Relaxed structures from a DFT study of interstitial Au in GaN (P63mc)

They can include metastable forms and reference structures, such as a clean host or a free molecule. Learned potentials proposed many of the starting structures, and made any amorphous part.

A periodic cell (AuGa150N150, charge +2, net moment 1 μB), relaxed in DD-r2SCAN (18.4% exact exchange):
301
Lattice="15.8551 0 0 -7.9275 13.7309 0 0 0 15.4707" pbc="T T T"
Ga 6.334 1.826 0.001
Ga 4.751 4.581 -0.002
Ga 6.33 7.333 0.004
Ga 0.001 12.809 -0.002
Ga 3.173 12.801 0.004
N 0.002 1.831 1.943
N 3.171 1.831 1.942
N 6.338 1.829 1.946
N 9.51 1.803 1.931
N 12.698 1.763 1.893
N -1.511 4.604 1.884
N 1.607 4.586 1.936
N 4.753 4.583 1.942
N 7.901 4.589 1.931
N 0.017 7.334 1.94
N 3.177 7.328 1.942
N 6.337 7.327 1.948
N -3.11 7.375 1.884
N 9.461 7.37 1.893
N -4.756 10.071 1.943
N -1.567 10.085 1.936
N 1.592 10.072 1.942
N 4.757 10.07 1.942
N 7.918 10.079 1.942
N -6.343 12.816 1.942
N -3.172 12.816 1.942
N 0.003 12.811 1.942
N 3.172 12.81 1.948
N 6.345 12.803 1.942
N 11.131 4.596 2.06
Ga 12.874 3.557 2.402
Ga 11.103 6.625 2.402
Ga 9.431 3.614 2.463
Ga 1.59 0.912 2.576
Ga 4.747 0.911 2.577
Ga 7.906 0.895 2.57
Ga 11.103 0.899 2.571
Ga 14.293 0.884 2.578
Ga 0.048 3.661 2.57
Ga 3.176 3.659 2.573
Ga 6.313 3.654 2.57
Ga -1.56 6.423 2.559
Ga 1.598 6.413 2.575
Ga 4.753 6.412 2.579
Ga 7.915 6.42 2.571
Ga -3.148 9.196 2.57
Ga 0.011 9.162 2.575
Ga 3.174 9.156 2.576
Ga 6.337 9.16 2.578
Ga 9.497 9.191 2.578
Ga -4.758 11.906 2.576
Ga -1.586 11.906 2.573
Ga 1.587 11.895 2.579
Ga 4.759 11.894 2.578
Ga 7.93 11.902 2.578
Ga 11.309 4.699 4.081
N 9.432 3.615 4.444
N 12.819 3.621 4.36
N 11.131 6.545 4.36
N 1.579 0.911 4.52
N 4.742 0.907 4.522
N 7.895 0.892 4.518
N 11.097 0.923 4.525
N 14.264 0.914 4.523
N 6.305 3.646 4.518
N 0.024 3.66 4.512
N 3.165 3.655 4.515
N -1.583 6.41 4.508
N 1.59 6.41 4.52
N 4.76 6.408 4.525
N 7.933 6.403 4.525
N -3.161 9.176 4.512
N 0.004 9.158 4.52
N 3.174 9.156 4.52
N 6.342 9.154 4.523
N 9.509 9.15 4.523
N -4.764 11.897 4.52
N -1.595 11.899 4.515
N 1.587 11.903 4.525
N 4.756 11.901 4.523
N 7.924 11.899 4.522
Ga 9.477 1.75 5.137
Ga 12.685 1.842 5.149
Ga -1.542 4.583 5.144
Ga 7.839 4.587 5.137
Ga 9.523 7.319 5.149
Ga -3.144 7.358 5.144
Ga 0.001 1.829 5.153
Ga 3.16 1.827 5.154
Ga 6.315 1.816 5.161
Ga 1.596 4.581 5.152
Ga 4.726 4.58 5.151
Ga 0.01 7.33 5.153
Ga 3.173 7.329 5.155
Ga 6.337 7.332 5.161
Ga -4.758 10.072 5.153
Ga -1.577 10.077 5.152
Ga 1.591 10.068 5.155
Ga 4.756 10.069 5.156
Ga 7.923 10.071 5.156
Ga -6.347 12.813 5.154
Ga -3.181 12.808 5.154
Ga -0.013 12.789 5.151
Ga 3.176 12.807 5.161
Ga 6.341 12.812 5.156
Au 10.438 4.196 6.175
N 9.437 1.743 7.125
N -0.006 1.829 7.1
N 3.157 1.828 7.099
N 6.314 1.815 7.111
N 12.68 1.84 7.105
N -1.526 4.578 7.089
N 1.596 4.585 7.094
N 4.71 4.585 7.094
N 7.813 4.556 7.125
N 0.002 7.325 7.098
N 3.172 7.329 7.098
N 6.348 7.317 7.106
N 9.519 7.315 7.105
N -3.141 7.375 7.089
N -4.762 10.066 7.1
N -1.574 10.075 7.094
N 1.591 10.069 7.098
N 4.755 10.069 7.099
N 7.919 10.069 7.098
N -6.35 12.812 7.098
N -3.181 12.805 7.099
N -0.017 12.771 7.094
N 3.168 12.824 7.106
N 6.337 12.809 7.098
N 11.499 4.809 7.619
Ga 1.577 0.906 7.734
Ga 4.723 0.896 7.74
Ga 14.277 0.892 7.736
Ga 0.047 3.657 7.738
Ga 3.148 3.655 7.74
Ga -1.578 6.413 7.741
Ga 1.59 6.413 7.732
Ga 4.748 6.414 7.737
Ga -3.152 9.197 7.738
Ga 0.007 9.156 7.732
Ga 3.172 9.155 7.735
Ga 6.336 9.155 7.736
Ga 9.496 9.172 7.736
Ga -4.769 11.898 7.734
Ga -1.603 11.885 7.74
Ga 1.587 11.89 7.737
Ga 4.754 11.895 7.736
Ga 7.923 11.898 7.734
Ga 7.847 0.819 7.757
Ga 11.095 0.91 7.762
Ga 6.218 3.641 7.757
Ga 7.921 6.408 7.762
Ga 12.9 3.581 7.882
Ga 11.137 6.636 7.882
Ga 9.063 3.402 7.984
N 1.583 0.912 9.676
N 4.75 0.912 9.682
N 7.92 0.913 9.696
N 11.099 0.917 9.702
N 14.269 0.908 9.681
N 0.01 3.662 9.682
N 3.172 3.657 9.68
N 6.336 3.657 9.696
N -1.59 6.405 9.688
N 1.588 6.408 9.675
N 4.755 6.405 9.679
N 7.929 6.407 9.702
N -3.166 9.164 9.682
N 0.001 9.157 9.675
N 3.171 9.154 9.678
N 6.339 9.154 9.678
N 9.506 9.158 9.681
N -4.761 11.901 9.676
N -1.589 11.904 9.68
N 1.582 11.901 9.679
N 4.755 11.898 9.678
N 7.926 11.9 9.675
N 9.487 3.647 9.77
N 12.735 3.625 9.794
N 11.091 6.471 9.794
Ga 0.003 1.827 10.312
Ga 3.164 1.827 10.317
Ga 6.326 1.822 10.333
Ga 1.594 4.581 10.316
Ga 4.742 4.581 10.326
Ga 11.128 4.595 10.311
Ga 0.008 7.328 10.307
Ga 3.17 7.326 10.313
Ga 6.329 7.332 10.318
Ga -4.759 10.075 10.312
Ga -1.578 10.076 10.316
Ga 1.587 10.067 10.313
Ga 4.754 10.068 10.314
Ga 7.92 10.076 10.313
Ga -6.345 12.814 10.313
Ga -3.178 12.812 10.317
Ga -0.004 12.802 10.326
Ga 3.171 12.801 10.318
Ga 6.344 12.806 10.313
Ga 9.515 1.783 10.385
Ga 12.697 1.795 10.372
Ga -1.548 4.586 10.363
Ga 7.887 4.603 10.385
Ga -3.145 7.352 10.363
Ga 9.488 7.352 10.372
N 0.011 7.33 12.249
N 0.004 1.828 12.253
N 3.171 1.831 12.258
N 6.339 1.829 12.269
N 9.511 1.826 12.304
N 12.686 1.818 12.303
N -1.571 4.582 12.295
N 1.593 4.581 12.255
N 4.757 4.579 12.264
N 7.923 4.578 12.304
N 11.1 4.578 12.27
N -3.16 7.334 12.295
N 3.174 7.326 12.255
N 6.336 7.327 12.258
N 9.503 7.332 12.303
N -4.757 10.075 12.253
N -1.579 10.075 12.255
N 1.589 10.071 12.255
N 4.757 10.07 12.257
N 7.923 10.072 12.255
N -6.343 12.816 12.255
N -3.171 12.816 12.258
N 0.002 12.815 12.264
N 3.171 12.809 12.258
N 6.342 12.811 12.255
Ga 1.588 0.912 12.89
Ga 4.749 0.912 12.896
Ga 7.914 0.906 12.907
Ga 11.1 0.894 12.907
Ga 14.288 0.903 12.894
Ga 0.022 3.653 12.89
Ga 3.172 3.66 12.893
Ga 6.327 3.655 12.907
Ga 9.519 3.666 12.912
Ga 12.691 3.661 12.897
Ga -1.563 6.421 12.892
Ga 1.592 6.411 12.888
Ga 4.752 6.412 12.895
Ga 7.91 6.42 12.907
Ga 11.101 6.415 12.897
Ga -3.168 9.178 12.89
Ga 0.006 9.158 12.888
Ga 3.172 9.155 12.89
Ga 6.34 9.159 12.892
Ga 9.511 9.177 12.894
Ga -4.758 11.905 12.89
Ga -1.587 11.903 12.893
Ga 1.586 11.895 12.895
Ga 4.759 11.896 12.892
Ga 7.928 11.901 12.89
N 1.59 0.914 14.834
N 4.755 0.915 14.838
N 7.921 0.914 14.844
N 11.095 0.901 14.84
N 14.288 0.905 14.83
N 0.024 3.653 14.826
N 3.177 3.66 14.834
N 6.337 3.658 14.844
N -1.562 6.422 14.823
N 1.593 6.41 14.832
N 4.757 6.409 14.837
N 7.913 6.412 14.84
N -3.167 9.18 14.826
N 0.005 9.16 14.832
N 3.174 9.156 14.834
N 6.343 9.157 14.837
N 9.513 9.176 14.83
N -4.756 11.906 14.834
N -1.584 11.907 14.834
N 1.587 11.9 14.837
N 4.759 11.9 14.837
N 7.93 11.902 14.833
N 9.525 3.669 14.878
N 12.693 3.663 14.866
N 11.104 6.415 14.866
Ga 12.694 1.795 15.424
Ga -1.54 4.594 15.418
Ga -3.134 7.354 15.418
Ga 9.487 7.351 15.424
Ga 0.011 1.827 15.468
Ga 3.171 1.83 15.468
Ga 9.512 1.809 15.452
Ga 1.6 4.581 15.464
Ga 7.907 4.587 15.453
Ga 11.115 4.587 15.459
Ga 0.02 7.335 15.467
Ga 3.174 7.328 15.468
Ga -4.755 10.082 15.468
Ga -1.575 10.081 15.464
Ga 1.59 10.07 15.469
Ga 4.757 10.07 15.469
Ga 7.923 10.079 15.469
Ga -6.341 12.817 15.467
Ga -3.172 12.817 15.468
Ga 6.347 12.808 15.469

A periodic cell (AuGa150N150, charge +1), relaxed in DD-r2SCAN (18.4% exact exchange):
301
Lattice="15.8551 0 0 -7.9275 13.7309 0 0 0 15.4707" pbc="T T T"
Ga 0.001 1.831 0.001
Ga 3.168 1.832 -0.001
Ga 6.332 1.832 0
Ga 9.497 1.847 0.003
Ga 7.941 4.548 0.007
Ga 1.586 4.576 0.001
Ga 4.751 4.577 0.002
Ga 11.107 4.57 0
Ga 6.401 7.24 0.002
Ga -3.162 7.319 0
Ga 9.538 7.308 0.008
Ga -4.725 10.071 0.007
Ga -1.608 10.075 0.003
Ga 1.505 10.075 -0.001
Ga 8.029 10.059 0.002
Ga -6.345 12.82 0.002
Ga -3.178 12.823 0
Ga 3.125 12.882 -0.001
Au 5.427 9.683 0.723
N 0.002 1.827 1.943
N 3.17 1.831 1.942
N 6.339 1.83 1.943
N 9.512 1.825 1.944
N 12.687 1.822 1.941
N -1.58 4.573 1.94
N 1.589 4.577 1.943
N 4.759 4.585 1.947
N 7.94 4.556 1.95
N 11.107 4.567 1.943
N -3.159 7.32 1.943
N 0.008 7.324 1.941
N 3.181 7.343 1.937
N -4.732 10.069 1.95
N -1.581 10.072 1.944
N 1.589 10.064 1.938
N -6.348 12.809 1.947
N -3.172 12.818 1.942
N 0.005 12.812 1.939
N 3.177 12.814 1.938
N 6.33 12.796 1.937
N 6.389 7.295 1.992
N 9.534 7.311 1.955
N 7.975 10.042 1.992
N 4.753 10.071 2.52
Ga 1.587 0.913 2.576
Ga 4.755 0.916 2.577
Ga 7.925 0.915 2.575
Ga 11.097 0.92 2.581
Ga 14.275 0.909 2.573
Ga 0.003 3.659 2.575
Ga 3.174 3.661 2.576
Ga 6.343 3.659 2.58
Ga 9.525 3.651 2.583
Ga 12.693 3.656 2.575
Ga -1.577 6.403 2.575
Ga 1.594 6.406 2.573
Ga 4.767 6.414 2.594
Ga 7.967 6.37 2.604
Ga 11.119 6.396 2.582
Ga -3.156 9.148 2.583
Ga 9.565 9.138 2.605
Ga -0.005 9.153 2.581
Ga -4.754 11.9 2.58
Ga -1.587 11.903 2.575
Ga 1.589 11.898 2.583
Ga 7.927 11.887 2.594
Ga 3.12 9.133 2.683
Ga 4.749 11.955 2.684
Ga 6.491 9.067 2.848
N 1.588 0.915 4.518
N 4.756 0.916 4.52
N 7.925 0.917 4.517
N 11.095 0.919 4.524
N 14.276 0.914 4.52
N 0.002 3.66 4.517
N 3.173 3.659 4.518
N 6.344 3.661 4.523
N 9.52 3.659 4.524
N 12.689 3.659 4.517
N -1.582 6.404 4.517
N 1.59 6.403 4.52
N 4.761 6.412 4.544
N 7.942 6.395 4.548
N 11.108 6.402 4.525
N -3.166 9.149 4.524
N 9.531 9.147 4.548
N -0.005 9.155 4.524
N -4.755 11.898 4.523
N -1.588 11.901 4.517
N 1.587 11.899 4.53
N 7.926 11.894 4.544
N 3.13 9.132 4.621
N 4.755 11.946 4.622
N 6.397 9.122 4.715
Ga 0.005 1.833 5.149
Ga 12.687 1.831 5.148
Ga 1.586 4.571 5.149
Ga 0.001 7.32 5.148
Ga -0.007 12.819 5.147
Ga 3.172 1.83 5.154
Ga 6.339 1.83 5.154
Ga 9.509 1.832 5.153
Ga -1.583 4.575 5.151
Ga 4.756 4.569 5.155
Ga 7.935 4.562 5.164
Ga 11.105 4.573 5.157
Ga -3.164 7.319 5.157
Ga 3.164 7.305 5.196
Ga 6.357 7.273 5.233
Ga 9.528 7.314 5.173
Ga -4.741 10.07 5.164
Ga -1.589 10.072 5.152
Ga 1.563 10.072 5.192
Ga 4.747 10.075 5.159
Ga 7.978 10.081 5.233
Ga -6.336 12.82 5.155
Ga -3.172 12.818 5.154
Ga 3.157 12.833 5.192
Ga 6.355 12.83 5.196
N 0.003 1.834 7.093
N 3.17 1.831 7.097
N 6.337 1.832 7.097
N 9.505 1.835 7.094
N 12.684 1.837 7.09
N -1.586 4.577 7.096
N 1.584 4.572 7.093
N 4.755 4.568 7.097
N 7.927 4.572 7.106
N 11.099 4.577 7.1
N -3.171 7.323 7.1
N -0.006 7.32 7.09
N 3.168 7.313 7.137
N 9.518 7.32 7.113
N -4.753 10.072 7.106
N -1.594 10.073 7.094
N 1.571 10.073 7.131
N 4.751 10.072 7.13
N -6.335 12.821 7.097
N -3.175 12.819 7.097
N -0.014 12.823 7.089
N 3.16 12.826 7.131
N 6.349 12.823 7.137
N 6.345 7.308 7.16
N 7.942 10.074 7.16
Ga 1.587 0.919 7.731
Ga 4.754 0.917 7.731
Ga 7.921 0.92 7.727
Ga 11.094 0.938 7.724
Ga 14.27 0.935 7.726
Ga -0.001 3.662 7.727
Ga 3.168 3.658 7.731
Ga 6.34 3.658 7.734
Ga 9.514 3.663 7.733
Ga 12.685 3.665 7.73
Ga -1.589 6.405 7.73
Ga 1.568 6.397 7.726
Ga 4.754 6.386 7.742
Ga 11.104 6.404 7.738
Ga -0.022 9.146 7.724
Ga -3.172 9.152 7.733
Ga 3.164 9.154 7.737
Ga 6.338 9.156 7.746
Ga -4.754 11.903 7.734
Ga -1.593 11.903 7.727
Ga 1.563 11.913 7.721
Ga 4.753 11.905 7.737
Ga 7.945 11.913 7.742
Ga 7.943 6.396 7.751
Ga 9.531 9.146 7.751
N 1.583 0.919 9.677
N 4.752 0.918 9.676
N 7.92 0.923 9.673
N 11.091 0.947 9.661
N 14.267 0.942 9.664
N -0.005 3.664 9.671
N 3.166 3.662 9.677
N 6.339 3.662 9.679
N 9.51 3.67 9.676
N 12.681 3.668 9.676
N -1.593 6.407 9.676
N 1.561 6.396 9.664
N 4.757 6.39 9.674
N 7.936 6.405 9.687
N 11.098 6.408 9.682
N -0.031 9.144 9.661
N 9.519 9.148 9.687
N -3.18 9.152 9.676
N 3.155 9.154 9.711
N 6.325 9.164 9.717
N -4.758 11.902 9.679
N -1.596 11.902 9.673
N 1.556 11.917 9.654
N 4.748 11.913 9.711
N 7.943 11.909 9.674
Ga 1.531 10.09 10.247
Ga 3.126 12.852 10.247
Ga 0.003 1.841 10.307
Ga 3.168 1.832 10.31
Ga 6.335 1.834 10.311
Ga 9.5 1.845 10.305
Ga 12.68 1.843 10.307
Ga -1.588 4.578 10.309
Ga 1.578 4.569 10.307
Ga 4.754 4.564 10.316
Ga 7.925 4.574 10.314
Ga 11.097 4.579 10.312
Ga -3.174 7.323 10.312
Ga -0.013 7.32 10.307
Ga 3.159 7.279 10.254
Ga 6.341 7.303 10.289
Ga 9.518 7.32 10.32
Ga -4.756 10.073 10.314
Ga -1.605 10.073 10.305
Ga 4.736 10.081 10.299
Ga 7.945 10.08 10.289
Ga -6.332 12.824 10.316
Ga -3.178 12.82 10.311
Ga -0.024 12.829 10.305
Ga 6.374 12.847 10.254
N 9.489 1.851 12.248
N 3.154 7.237 12.191
N 6.34 7.295 12.224
N -1.615 10.079 12.248
N 1.493 10.102 12.18
N 7.95 10.085 12.224
N 3.096 12.878 12.18
N 6.408 12.873 12.191
N 0.009 1.844 12.252
N 3.168 1.832 12.255
N 6.332 1.835 12.255
N 12.68 1.832 12.255
N -1.587 4.578 12.254
N 1.579 4.562 12.252
N 4.754 4.57 12.26
N 7.921 4.575 12.256
N 11.096 4.578 12.257
N -3.174 7.324 12.257
N -0.003 7.325 12.255
N 9.512 7.323 12.264
N -4.758 10.076 12.256
N -6.338 12.821 12.26
N -3.18 12.822 12.255
N -0.025 12.829 12.25
N 4.701 10.101 12.383
Ga 2.954 9.026 12.673
Ga 4.758 12.152 12.673
Ga 6.41 9.114 12.795
Ga 1.587 0.92 12.892
Ga 4.75 0.919 12.89
Ga 7.913 0.927 12.889
Ga 11.068 0.962 12.885
Ga 14.287 0.956 12.892
Ga -0.004 3.663 12.893
Ga 3.168 3.657 12.892
Ga 6.339 3.66 12.895
Ga 9.507 3.673 12.891
Ga 12.682 3.668 12.89
Ga -1.593 6.406 12.89
Ga 1.559 6.372 12.892
Ga 4.761 6.395 12.883
Ga 7.936 6.395 12.891
Ga 11.101 6.406 12.895
Ga -3.184 9.153 12.891
Ga -0.056 9.157 12.885
Ga 9.528 9.152 12.891
Ga -4.757 11.903 12.895
Ga -1.603 11.906 12.889
Ga 1.552 11.919 12.863
Ga 7.94 11.902 12.883
Ga 4.307 10.328 14.354
N 2.937 9.098 14.624
N 4.688 12.131 14.624
N 6.591 9.01 14.682
N 1.583 0.915 14.836
N 4.751 0.919 14.834
N 7.919 0.921 14.834
N 14.274 0.912 14.834
N 11.074 0.959 14.827
N 0.002 3.66 14.836
N 3.17 3.663 14.836
N 6.339 3.664 14.84
N 9.521 3.66 14.833
N 12.691 3.659 14.833
N -1.58 6.402 14.833
N 1.59 6.405 14.834
N 4.765 6.42 14.833
N 7.973 6.358 14.836
N 11.116 6.398 14.837
N -3.166 9.148 14.833
N 9.578 9.138 14.836
N -0.05 9.153 14.827
N -4.76 11.901 14.84
N -1.595 11.904 14.834
N 1.579 11.904 14.816
N 7.92 11.886 14.833
Ga 12.685 1.833 15.466
Ga -1.582 4.575 15.469
Ga -0.002 7.321 15.466
Ga 3.175 7.342 15.457
Ga -0.016 12.824 15.465
Ga 6.327 12.801 15.457

A periodic cell (AuGa150N150, net moment 1 μB), relaxed in DD-r2SCAN (18.4% exact exchange):
301
Lattice="15.8551 0 0 -7.9275 13.7309 0 0 0 15.4707" pbc="T T T"
Ga -0.002 1.831 0.001
Ga 3.165 1.836 0.002
Ga 6.339 1.836 0.003
Ga 9.515 1.832 0.002
Ga 12.684 1.831 0.002
Ga -1.586 4.571 0.002
Ga 4.755 4.576 0
Ga 7.922 4.575 0.003
Ga 11.093 4.568 0.008
Ga -3.184 7.286 0.046
Ga -0.001 7.321 0.003
Ga 6.336 7.319 0.002
Ga 9.502 7.316 0.014
Ga -4.794 10.075 0.043
Ga -1.587 10.067 0.001
Ga 4.756 10.07 0
Ga 7.914 10.069 0.008
Ga -6.349 12.819 0.002
Ga -3.182 12.824 0.013
Ga 0.006 12.823 0.01
Ga 6.34 12.818 0
N -0.002 1.832 1.943
N 3.166 1.833 1.943
N 6.342 1.835 1.942
N 9.516 1.833 1.942
N 12.685 1.832 1.944
N -1.587 4.572 1.943
N 1.584 4.574 1.939
N 4.756 4.576 1.943
N 7.925 4.576 1.946
N 11.097 4.574 1.95
N -0.002 7.318 1.946
N 3.173 7.32 1.936
N 6.34 7.321 1.945
N -1.587 10.068 1.948
N 1.588 10.069 1.938
N 4.758 10.071 1.94
N 7.923 10.069 1.949
N -6.349 12.819 1.943
N 0.003 12.821 1.948
N 3.176 12.819 1.934
N 6.341 12.818 1.942
N -3.178 7.309 1.972
N 9.509 7.32 1.955
N -4.773 10.071 1.971
N -3.179 12.818 1.953
Ga 1.583 0.918 2.577
Ga 4.754 0.924 2.571
Ga 7.928 0.924 2.573
Ga 11.1 0.917 2.574
Ga 14.269 0.917 2.577
Ga 0 3.661 2.577
Ga 3.17 3.662 2.576
Ga 6.34 3.662 2.581
Ga 9.511 3.661 2.581
Ga 12.683 3.66 2.581
Ga -1.587 6.398 2.58
Ga 1.59 6.403 2.567
Ga 4.755 6.405 2.578
Ga 7.922 6.404 2.583
Ga 11.09 6.401 2.595
Ga 3.175 9.15 2.566
Ga 9.501 9.149 2.593
Ga -3.177 9.151 2.575
Ga 0.002 9.153 2.57
Ga 6.339 9.151 2.578
Ga -4.768 11.904 2.581
Ga -1.586 11.902 2.57
Ga 1.594 11.903 2.56
Ga 4.758 11.901 2.572
Ga 7.923 11.901 2.577
N 1.584 0.919 4.518
N 4.756 0.928 4.509
N 7.931 0.93 4.51
N 11.102 0.92 4.516
N 14.27 0.918 4.52
N 0 3.663 4.52
N 3.173 3.661 4.518
N 6.342 3.661 4.524
N 9.514 3.666 4.523
N 12.684 3.663 4.523
N -1.593 6.4 4.515
N 1.598 6.398 4.505
N 4.758 6.405 4.521
N 7.925 6.405 4.525
N 11.095 6.407 4.533
N 0.009 9.149 4.515
N 3.185 9.147 4.505
N 9.507 9.15 4.532
N -3.178 9.151 4.515
N 6.344 9.151 4.519
N -4.77 11.899 4.516
N -1.583 11.908 4.515
N 1.602 11.907 4.495
N 4.762 11.901 4.514
N 7.924 11.901 4.517
Ga 0.004 7.299 5.115
Ga -1.588 10.066 5.129
Ga 1.608 10.079 5.116
Ga 4.762 10.071 5.147
Ga -3.188 12.827 5.117
Ga 0.022 12.827 5.116
Ga 3.181 12.822 5.146
Ga 0 1.834 5.154
Ga 3.17 1.833 5.154
Ga 6.342 1.83 5.156
Ga 9.518 1.836 5.152
Ga 12.687 1.834 5.155
Ga -1.586 4.575 5.159
Ga 1.589 4.573 5.153
Ga 4.757 4.575 5.156
Ga 7.927 4.575 5.158
Ga 11.1 4.577 5.161
Ga -3.171 7.324 5.157
Ga 3.173 7.321 5.151
Ga 6.341 7.322 5.156
Ga 9.509 7.319 5.162
Ga -4.76 10.069 5.154
Ga 7.923 10.072 5.153
Ga -6.351 12.821 5.151
Ga 6.343 12.819 5.153
N 0.007 7.259 7.043
N 1.634 10.087 7.047
N -3.215 12.838 7.046
N 0.046 12.843 7.046
N -0.001 1.835 7.097
N 3.168 1.831 7.096
N 6.341 1.824 7.102
N 9.527 1.843 7.093
N 12.691 1.838 7.098
N -1.586 4.575 7.102
N 1.591 4.564 7.093
N 4.758 4.573 7.099
N 7.927 4.574 7.101
N 11.104 4.582 7.102
N -3.169 7.327 7.102
N 3.173 7.321 7.097
N 6.343 7.322 7.099
N 9.511 7.318 7.105
N -4.763 10.07 7.098
N -1.577 10.066 7.069
N 4.773 10.076 7.088
N 7.924 10.075 7.093
N -6.359 12.825 7.09
N 3.194 12.83 7.088
N 6.346 12.823 7.095
Ga 0.086 9.079 7.6
Ga -1.593 11.988 7.598
Ga 1.583 0.921 7.731
Ga 4.748 0.917 7.744
Ga 7.943 0.929 7.729
Ga 11.108 0.926 7.73
Ga 14.273 0.92 7.731
Ga 0.002 3.663 7.733
Ga 3.174 3.656 7.734
Ga 6.342 3.657 7.735
Ga 9.519 3.669 7.733
Ga 12.686 3.665 7.735
Ga -1.587 6.406 7.73
Ga 1.596 6.388 7.737
Ga 4.759 6.403 7.733
Ga 7.925 6.403 7.737
Ga 11.101 6.41 7.74
Ga -3.167 9.161 7.74
Ga 3.196 9.154 7.724
Ga 6.347 9.153 7.728
Ga 9.501 9.15 7.719
Ga -4.775 11.907 7.711
Ga 1.613 11.912 7.71
Ga 4.768 11.903 7.728
Ga 7.923 11.903 7.731
N 0.447 8.889 9.511
N -1.555 12.358 9.503
Au -0.61 10.562 9.648
N 1.573 0.931 9.677
N 4.726 0.94 9.687
N 11.122 0.942 9.677
N 14.274 0.924 9.677
N 7.981 1.023 9.672
N -0.001 3.663 9.679
N 3.179 3.652 9.676
N 6.34 3.661 9.678
N 9.522 3.687 9.676
N 12.689 3.67 9.681
N 1.625 6.341 9.678
N -1.59 6.411 9.682
N 4.768 6.393 9.675
N 7.918 6.395 9.68
N 11.075 6.381 9.685
N -3.397 9.044 9.665
N 3.306 9.134 9.665
N 6.355 9.142 9.671
N 9.418 9.127 9.663
N -4.821 11.916 9.653
N 1.668 11.938 9.669
N 4.786 11.907 9.676
N 7.916 11.902 9.678
Ga -0.004 1.84 10.314
Ga 3.161 1.839 10.318
Ga 6.334 1.832 10.306
Ga 12.701 1.846 10.314
Ga 9.553 1.881 10.319
Ga 1.6 4.546 10.317
Ga -1.581 4.578 10.314
Ga 4.758 4.57 10.31
Ga 7.924 4.571 10.312
Ga 11.099 4.572 10.318
Ga -3.201 7.274 10.332
Ga 0.035 7.254 10.315
Ga 3.185 7.305 10.3
Ga 6.341 7.316 10.31
Ga 9.496 7.305 10.315
Ga 1.786 10.045 10.337
Ga -4.94 10.08 10.29
Ga 4.818 10.079 10.318
Ga 7.889 10.076 10.317
Ga -6.373 12.841 10.31
Ga -3.213 12.827 10.328
Ga 3.226 12.849 10.312
Ga 6.351 12.831 10.314
Ga 0.087 12.969 10.333
Ga -2.523 10.247 10.84
N -0.002 1.832 12.259
N 3.161 1.838 12.264
N 6.341 1.831 12.258
N 9.519 1.833 12.264
N 12.688 1.833 12.26
N -1.587 4.576 12.261
N 1.583 4.572 12.263
N 4.753 4.575 12.257
N 7.925 4.572 12.259
N 11.095 4.565 12.264
N -3.191 7.301 12.287
N -0.007 7.312 12.257
N 3.169 7.322 12.252
N 6.337 7.322 12.258
N 9.502 7.314 12.263
N -4.788 10.048 12.279
N 1.597 10.063 12.263
N 4.76 10.074 12.263
N 7.912 10.072 12.262
N -6.347 12.815 12.259
N -3.184 12.839 12.294
N -0.002 12.824 12.267
N 3.179 12.821 12.258
N 6.343 12.821 12.26
N -1.672 10.025 12.513
Ga 1.582 0.917 12.894
Ga 4.748 0.936 12.905
Ga 7.928 0.93 12.903
Ga 11.104 0.92 12.895
Ga 14.271 0.918 12.895
Ga -0.001 3.66 12.894
Ga 3.168 3.664 12.896
Ga 6.339 3.661 12.89
Ga 9.508 3.66 12.9
Ga 12.684 3.66 12.897
Ga -1.59 6.401 12.904
Ga 1.586 6.403 12.89
Ga 4.753 6.404 12.888
Ga 7.916 6.4 12.894
Ga 11.076 6.383 12.906
Ga -0.003 9.138 12.886
Ga 3.183 9.145 12.904
Ga 6.335 9.149 12.9
Ga 9.475 9.139 12.911
Ga -4.766 11.897 12.904
Ga -1.594 11.932 12.948
Ga 1.591 11.902 12.886
Ga 4.761 11.903 12.895
Ga 7.923 11.902 12.896
Ga -3.269 9.065 13.064
N 1.582 0.916 14.838
N 4.752 0.923 14.849
N 7.927 0.921 14.842
N 11.099 0.918 14.837
N 14.268 0.916 14.838
N -0.003 3.66 14.837
N 3.169 3.664 14.838
N 6.339 3.662 14.835
N 9.508 3.661 14.841
N 12.681 3.661 14.84
N -1.593 6.407 14.848
N 1.583 6.406 14.834
N 4.754 6.405 14.833
N 7.921 6.404 14.839
N 11.086 6.398 14.849
N 0.003 9.149 14.841
N 6.337 9.15 14.841
N 3.173 9.151 14.84
N -4.763 11.894 14.849
N 1.585 11.901 14.832
N 4.757 11.9 14.836
N 7.924 11.898 14.839
N 9.495 9.147 14.852
N -1.587 11.915 14.877
N -3.212 9.129 14.95
Ga 1.583 4.576 15.468
Ga 3.17 7.319 15.467
Ga 1.585 10.068 15.466
Ga 3.173 12.817 15.464
